Relaxed structures from a DFT study of these cases:
- a Si dangling bond (backed by three Si) with added Cl near the interface of nitrided SiO2 on Si(001)
- a Si dangling bond (backed by three Si) near the interface of nitrided SiO2 on Si(001)

They can include metastable forms and reference structures, such as a clean host or a free molecule. Learned potentials proposed many of the starting structures, and made any amorphous part.

A periodic cell (ClH4N9O79Si169), relaxed in r2SCAN:
262
Lattice="12.1738 0 0 0 12.1738 0 0.1774 0.0424 29.7856" pbc="T T T"
O 0.743 5.77 0.127
O 4.863 9.849 0.165
O 7.215 2.595 0.304
Si 10.698 11.721 0.33
Si 1.615 0.29 0.364
Si 4.03 5.383 0.549
Si 8.765 3.048 0.556
O 1.283 3.412 0.64
Si 10.765 7.881 0.59
Si 6.361 10.366 0.606
Si 5.782 1.916 0.664
Si 8.485 7 0.727
Si 3.415 9.282 0.716
Si 0.072 6.341 1.554
Si 9.79 1.258 1.731
Si 1.41 2.209 1.744
Si 10.942 9.876 1.805
Si 4.852 3.665 1.899
Si 8.608 4.966 1.881
Si 3.753 7.293 1.868
Si 7.346 8.646 1.903
Si 6.102 0.037 1.998
Si 2.417 10.937 1.963
Si 11.641 1.84 3.097
Si 10.556 5.442 3.085
Si 1.836 6.756 3.118
Si 8.024 0.616 3.213
Si 3.076 2.971 3.247
Si 6.735 4.325 3.193
Si 5.551 7.92 3.239
Si 9.164 9.286 3.243
Si 0.593 10.302 3.242
Si 4.239 11.643 3.296
Si 9.852 7.328 4.441
Si 0.031 0.025 4.527
Si 7.374 2.475 4.528
Si 11.05 3.648 4.515
Si 2.425 4.884 4.481
Si 6.142 6.106 4.595
Si 1.248 8.506 4.582
Si 4.893 9.761 4.567
Si 3.696 1.246 4.685
Si 8.574 11.028 4.657
Si 5.569 1.861 5.945
Si 9.201 3.08 5.884
Si 0.655 4.276 5.906
Si 4.264 5.489 5.876
Si 8.02 6.723 5.862
Si 11.597 7.917 5.915
Si 3.08 9.136 5.925
Si 6.718 10.38 5.936
Si 1.831 0.62 5.95
Si 10.424 11.613 5.957
Si 6.133 0.023 7.303
Si 9.796 1.268 7.281
Si 1.252 2.469 7.288
Si 4.909 3.691 7.271
Si 8.592 4.908 7.255
Si 12.211 6.097 7.271
Si 3.686 7.302 7.272
Si 7.369 8.534 7.251
Si 11.013 9.751 7.282
Si 2.462 10.957 7.286
Si 7.976 0.628 8.633
Si 3.085 3.069 8.64
Si 6.744 4.314 8.615
Si 10.397 5.514 8.64
Si 1.862 6.702 8.638
Si 5.532 7.915 8.612
Si 9.177 9.148 8.633
Si 4.293 11.579 8.637
Si 11.608 1.87 8.652
Si 0.657 10.338 8.657
Si 12.217 0.015 9.979
Si 3.674 1.231 9.983
Si 7.357 2.469 9.956
Si 11.014 3.705 9.999
Si 2.497 4.9 10.018
Si 6.143 6.123 10.014
Si 9.778 7.33 10.016
Si 1.249 8.506 10.023
Si 4.895 9.735 9.982
Si 8.57 10.969 9.991
Si 5.519 1.854 11.291
Si 9.177 3.097 11.318
Si 6.728 10.345 11.324
Si 10.403 11.575 11.34
Si 1.859 0.603 11.354
Si 0.667 4.29 11.368
Si 4.319 5.541 11.395
Si 7.962 6.718 11.395
Si 11.592 7.928 11.398
Si 3.074 9.113 11.374
Si 9.808 1.268 12.629
Si 6.074 12.182 12.624
Si 1.289 2.445 12.695
Si 4.979 3.677 12.672
Si 8.575 4.87 12.746
Si 7.331 8.552 12.739
Si 2.402 10.923 12.721
Si 12.21 6.092 12.752
Si 3.701 7.353 12.82
Si 10.987 9.774 12.751
Si 7.927 0.674 13.878
Si 11.632 1.818 14.031
Si 3.167 3.063 13.989
Si 4.255 11.523 13.997
Si 6.758 4.251 14.119
Si 10.408 5.418 14.122
Si 1.822 6.729 14.145
Si 9.153 9.178 14.09
Si 5.559 7.972 14.188
Si 0.601 10.35 14.182
Si 3.712 1.2 15.298
Si 8.528 11.127 15.297
Si 7.379 2.379 15.412
Si 2.522 4.837 15.368
Si 9.784 7.289 15.373
Si 12.171 0.049 15.511
Si 11.038 3.568 15.486
Si 6.161 6.053 15.497
Si 4.949 9.871 15.539
Si 1.175 8.524 15.592
Si 5.678 1.219 16.565
Si 1.853 0.907 16.71
Si 9.368 2.415 16.683
Si 0.879 3.863 16.708
Si 4.172 5.819 16.729
Si 7.931 6.976 16.73
Si 6.621 11.2 16.671
Si 10.108 12.177 16.691
Si 3.181 8.888 16.804
Si 11.374 8.076 16.88
H 10.786 9.443 16.932
O 3.698 7.354 17.025
O 7.251 8.494 17.015
O 1.391 2.394 17.26
O 0.731 4.875 17.976
O 2.315 12.129 17.961
O 9.068 3.227 18.121
O 4.249 5.18 18.23
N 9.96 11.347 18.242
N 7.184 10.821 18.344
N 3.01 9.485 18.447
O 0.411 10.469 18.383
Cl 5.052 1.741 18.467
Si 7.05 9.116 18.519
Si 1.954 10.794 18.807
Si 8.423 6.71 19.031
O 5.578 8.74 19.034
Si 8.473 11.682 19.096
Si 11.203 7.474 19.238
Si 11.197 10.584 19.21
O 8.22 1.115 19.297
O 8.161 8.312 19.405
Si 8.425 2.716 19.524
Si 0.86 5.234 19.546
O 7.137 5.907 19.572
Si 4.08 8.748 19.614
Si 3.831 5.6 19.745
N 9.961 6.216 19.685
O 0.448 6.805 19.712
O 6.979 3.348 19.911
O 3.729 7.203 19.96
O 2.36 4.991 20.087
N 10.972 9.023 20.052
O 11.906 4.368 20.319
O 1.973 11.057 20.401
O 11.335 11.711 20.391
Si 6.573 4.773 20.564
O 8.755 11.161 20.613
Si 10.384 4.812 20.72
O 4.969 4.932 20.691
N 9.438 3.301 20.814
O 4.05 9.64 20.972
Si 10.084 11.679 21.427
Si 2.918 10.599 21.632
Si 10.734 9.015 21.787
O 7.37 5.029 21.954
O 9.83 0.897 22.111
O 9.423 8.189 22.245
Si 9.327 2.406 22.326
O 10.489 5.355 22.266
O 3.477 11.961 22.294
O 10.482 10.496 22.427
O 12.038 8.471 22.585
O 2.156 9.729 22.749
O 7.855 2.256 23.035
O 5.849 0.529 23.076
O 10.391 3.015 23.363
Si 7.061 5.66 23.408
Si 10.996 4.497 23.55
O 5.464 5.529 23.48
Si 4.311 0.335 23.551
O 0.43 4.45 23.609
O 7.437 7.227 23.575
Si 0.947 9.115 23.606
Si 8.75 8.176 23.73
Si 6.991 1.245 23.983
O 2.906 5.243 23.996
O 3.854 1.786 24.151
O 8.394 9.662 24.3
O 7.922 0.088 24.57
O 7.802 4.785 24.552
Si 4.376 5.437 24.639
O 1.436 7.922 24.581
O 0.366 10.278 24.555
Si 1.582 4.649 24.712
H 9.68 7.548 24.662
O 4.165 11.409 24.733
O 10.385 5.043 24.939
O 10.291 11.462 25.085
O 6.187 1.971 25.233
Si 8.736 11.007 25.151
Si 4.628 2.468 25.435
O 1.88 3.3 25.545
O 4.66 4.091 25.498
O 4.51 6.8 25.5
Si 8.983 4.64 25.656
Si 11.664 10.922 25.734
O 1.113 5.664 25.856
Si 0.901 7.236 25.948
O 5.364 9.398 25.884
Si 4.363 10.662 26.135
O 11.503 7.445 26.216
O 9.055 3.138 26.254
Si 5.263 7.871 26.458
O 0.361 12.054 26.485
O 2.98 10.014 26.702
O 8.364 10.766 26.704
O 6.738 7.357 26.788
N 3.771 2.048 26.894
O 8.716 5.646 26.872
O 11.258 9.884 26.898
Si 2.288 2.935 27.072
O 1.694 7.794 27.226
O 9.213 8.196 27.244
O 4.857 11.752 27.245
Si 10.811 8.404 27.312
O 10.796 1.483 27.474
Si 8.144 7.012 27.485
Si 9.395 2.263 27.584
O 1.151 2.024 27.732
Si 2.866 8.752 27.725
Si 12.245 0.844 27.758
H 7.265 1.346 27.784
O 4.295 7.97 27.759
N 8.23 1.048 27.854
Si 4.209 0.849 28.042
O 2.336 4.247 28.048
Si 8.441 11.549 28.12
O 9.54 3.31 28.833
O 11.341 8.091 28.793
O 9.862 11.326 28.894
O 2.947 0.413 28.965
O 5.345 1.484 29.005
O 7.294 10.851 29.023
O 7.922 6.811 29.059
H 5.114 5.624 29.172
O 2.557 9.202 29.232
N 0.212 0.106 29.341
Si 2.088 4.701 29.603

A periodic cell (ClH4N9O79Si169), relaxed in HSE06:
262
Lattice="12.1738 0 0 0 12.1738 0 0.1774 0.0424 29.7856" pbc="T T T"
O 0.734 5.755 0.157
O 4.877 9.836 0.186
O 7.216 2.593 0.337
Si 10.703 11.733 0.341
Si 1.615 0.298 0.376
Si 8.763 3.048 0.577
Si 4.019 5.378 0.576
Si 10.765 7.884 0.613
Si 6.369 10.365 0.625
Si 5.781 1.916 0.681
O 1.28 3.403 0.667
Si 3.425 9.277 0.726
Si 8.494 6.994 0.75
Si 0.068 6.339 1.575
Si 9.792 1.259 1.749
Si 1.408 2.203 1.77
Si 10.941 9.883 1.817
Si 4.852 3.663 1.919
Si 8.609 4.963 1.904
Si 3.75 7.29 1.888
Si 7.348 8.643 1.917
Si 6.1 0.036 2.014
Si 2.42 10.935 1.966
Si 11.639 1.839 3.116
Si 10.557 5.441 3.102
Si 1.833 6.757 3.135
Si 8.024 0.614 3.225
Si 6.735 4.323 3.21
Si 0.596 10.303 3.249
Si 3.077 2.967 3.265
Si 5.553 7.917 3.251
Si 9.165 9.287 3.252
Si 4.235 11.641 3.306
Si 9.852 7.329 4.448
Si 0.032 0.021 4.537
Si 7.374 2.472 4.539
Si 11.051 3.648 4.529
Si 2.425 4.883 4.491
Si 6.142 6.105 4.607
Si 1.246 8.507 4.593
Si 4.892 9.759 4.573
Si 3.696 1.242 4.698
Si 8.573 11.027 4.667
Si 9.202 3.079 5.892
Si 0.657 4.274 5.915
Si 4.264 5.487 5.884
Si 8.022 6.723 5.869
Si 11.596 7.917 5.921
Si 3.081 9.134 5.931
Si 6.717 10.378 5.942
Si 1.831 0.617 5.959
Si 5.57 1.858 5.953
Si 10.425 11.61 5.964
Si 6.134 0.02 7.308
Si 9.798 1.267 7.284
Si 1.254 2.466 7.294
Si 4.909 3.688 7.275
Si 8.592 4.907 7.259
Si 12.212 6.097 7.274
Si 3.686 7.3 7.276
Si 7.369 8.532 7.253
Si 11.013 9.749 7.287
Si 2.464 10.954 7.29
Si 7.978 0.626 8.633
Si 3.087 3.067 8.642
Si 6.744 4.312 8.616
Si 10.398 5.512 8.641
Si 1.863 6.699 8.639
Si 5.533 7.912 8.613
Si 9.177 9.145 8.633
Si 4.294 11.576 8.638
Si 11.609 1.868 8.654
Si 0.658 10.334 8.658
Si 3.677 1.228 9.982
Si 7.359 2.467 9.953
Si 11.017 3.704 9.997
Si 2.498 4.898 10.017
Si 6.143 6.12 10.013
Si 9.778 7.328 10.013
Si 1.25 8.502 10.021
Si 4.896 9.731 9.98
Si 8.572 10.966 9.988
Si 12.22 12.186 9.976
Si 1.861 0.599 11.349
Si 5.522 1.851 11.287
Si 9.179 3.096 11.313
Si 6.729 10.342 11.318
Si 10.407 11.571 11.332
Si 0.668 4.288 11.365
Si 4.32 5.538 11.392
Si 7.963 6.715 11.391
Si 11.593 7.924 11.392
Si 3.075 9.109 11.369
Si 9.812 1.265 12.616
Si 6.076 12.179 12.617
Si 1.293 2.443 12.687
Si 4.983 3.675 12.665
Si 8.577 4.868 12.741
Si 12.209 6.091 12.747
Si 7.333 8.55 12.73
Si 10.99 9.77 12.74
Si 2.404 10.919 12.712
Si 3.702 7.35 12.813
Si 7.933 0.67 13.863
Si 11.634 1.814 14.016
Si 3.17 3.059 13.979
Si 4.258 11.518 13.986
Si 6.761 4.247 14.111
Si 10.408 5.417 14.117
Si 1.821 6.729 14.136
Si 9.157 9.174 14.075
Si 5.561 7.97 14.177
Si 0.603 10.346 14.171
Si 3.714 1.193 15.284
Si 8.538 11.125 15.278
Si 7.385 2.37 15.393
Si 2.522 4.835 15.353
Si 9.783 7.293 15.366
Si 12.176 0.048 15.492
Si 11.04 3.561 15.469
Si 6.165 6.053 15.484
Si 4.955 9.867 15.525
Si 1.176 8.524 15.584
Si 5.688 1.205 16.537
Si 6.634 11.188 16.647
Si 1.855 0.902 16.695
Si 9.371 2.406 16.666
Si 0.88 3.855 16.689
Si 4.171 5.823 16.708
Si 7.928 6.981 16.721
Si 10.115 12.175 16.671
Si 3.184 8.892 16.794
Si 11.371 8.089 16.868
H 10.787 9.46 16.913
O 3.7 7.358 16.997
O 7.236 8.49 17.009
O 1.389 2.387 17.235
O 2.308 12.124 17.946
O 0.729 4.862 17.956
O 9.072 3.219 18.101
O 4.247 5.186 18.207
N 9.972 11.351 18.223
N 7.2 10.821 18.318
Cl 5.066 1.729 18.434
N 3.016 9.487 18.436
O 0.418 10.454 18.382
Si 7.05 9.12 18.509
Si 1.958 10.794 18.8
Si 8.426 6.71 19.019
O 5.582 8.768 19.04
Si 8.484 11.687 19.071
Si 11.198 7.476 19.224
Si 11.198 10.579 19.195
O 8.231 1.117 19.274
O 8.157 8.307 19.39
Si 8.43 2.716 19.506
Si 0.859 5.234 19.521
O 7.153 5.895 19.565
Si 4.081 8.753 19.607
Si 3.833 5.603 19.722
N 9.964 6.218 19.67
O 0.444 6.803 19.679
O 6.983 3.344 19.897
O 3.74 7.204 19.937
N 10.964 9.021 20.04
O 2.36 5.002 20.06
O 11.907 4.371 20.297
O 1.987 11.065 20.391
O 11.343 11.705 20.372
Si 6.575 4.767 20.551
O 8.765 11.168 20.585
Si 10.39 4.814 20.706
O 4.972 4.931 20.663
N 9.437 3.308 20.798
O 4.035 9.626 20.975
Si 10.09 11.685 21.4
Si 2.912 10.595 21.63
Si 10.724 9.026 21.775
O 7.354 5.021 21.95
O 9.842 0.907 22.073
O 9.416 8.207 22.244
Si 9.33 2.407 22.307
O 10.505 5.346 22.252
O 3.478 11.946 22.305
O 10.474 10.508 22.407
O 12.025 8.489 22.578
O 2.138 9.735 22.744
O 7.866 2.238 23.026
O 5.844 0.531 23.072
O 10.395 3.011 23.344
Si 7.054 5.661 23.4
Si 10.995 4.491 23.543
O 5.457 5.545 23.473
Si 4.313 0.324 23.558
O 0.426 4.45 23.63
O 7.444 7.222 23.567
Si 0.927 9.131 23.604
Si 8.745 8.184 23.728
Si 6.989 1.242 23.975
O 2.904 5.258 24.005
O 3.848 1.767 24.163
O 8.379 9.661 24.313
O 7.788 4.784 24.547
O 7.907 0.082 24.573
Si 4.378 5.441 24.637
O 1.398 7.938 24.586
O 0.353 10.297 24.552
Si 1.583 4.661 24.724
H 9.682 7.563 24.656
O 4.185 11.399 24.741
O 10.363 5.037 24.921
O 10.274 11.452 25.091
O 6.183 1.973 25.218
Si 8.72 11.006 25.162
Si 4.627 2.466 25.432
O 4.662 4.087 25.478
O 4.53 6.794 25.507
O 1.893 3.32 25.559
Si 8.969 4.642 25.651
Si 11.647 10.919 25.738
O 1.121 5.681 25.863
O 5.362 9.396 25.912
Si 0.887 7.248 25.956
O 11.491 7.426 26.244
Si 4.366 10.665 26.151
O 9.051 3.151 26.273
Si 5.258 7.868 26.476
O 0.33 12.049 26.501
O 2.985 10.023 26.718
O 8.355 10.783 26.719
O 6.727 7.364 26.838
N 3.781 2.063 26.903
O 8.698 5.654 26.858
O 11.25 9.867 26.89
Si 2.293 2.941 27.082
O 1.677 7.823 27.226
O 9.206 8.192 27.258
Si 10.802 8.398 27.328
O 4.846 11.765 27.256
O 10.801 1.512 27.494
Si 8.141 7.008 27.504
Si 9.395 2.278 27.602
O 1.159 2.014 27.718
Si 2.861 8.759 27.732
Si 12.239 0.851 27.767
H 7.272 1.356 27.804
O 4.275 7.956 27.761
N 8.236 1.06 27.871
Si 4.21 0.864 28.055
O 2.329 4.236 28.078
Si 8.446 11.561 28.136
O 11.322 8.101 28.814
O 9.532 3.317 28.855
O 9.869 11.344 28.904
O 2.951 0.441 28.986
O 5.345 1.493 29.021
O 7.951 6.789 29.078
O 7.311 10.863 29.053
H 5.098 5.624 29.199
O 2.57 9.2 29.243
N 0.213 0.122 29.353
Si 2.079 4.69 29.63
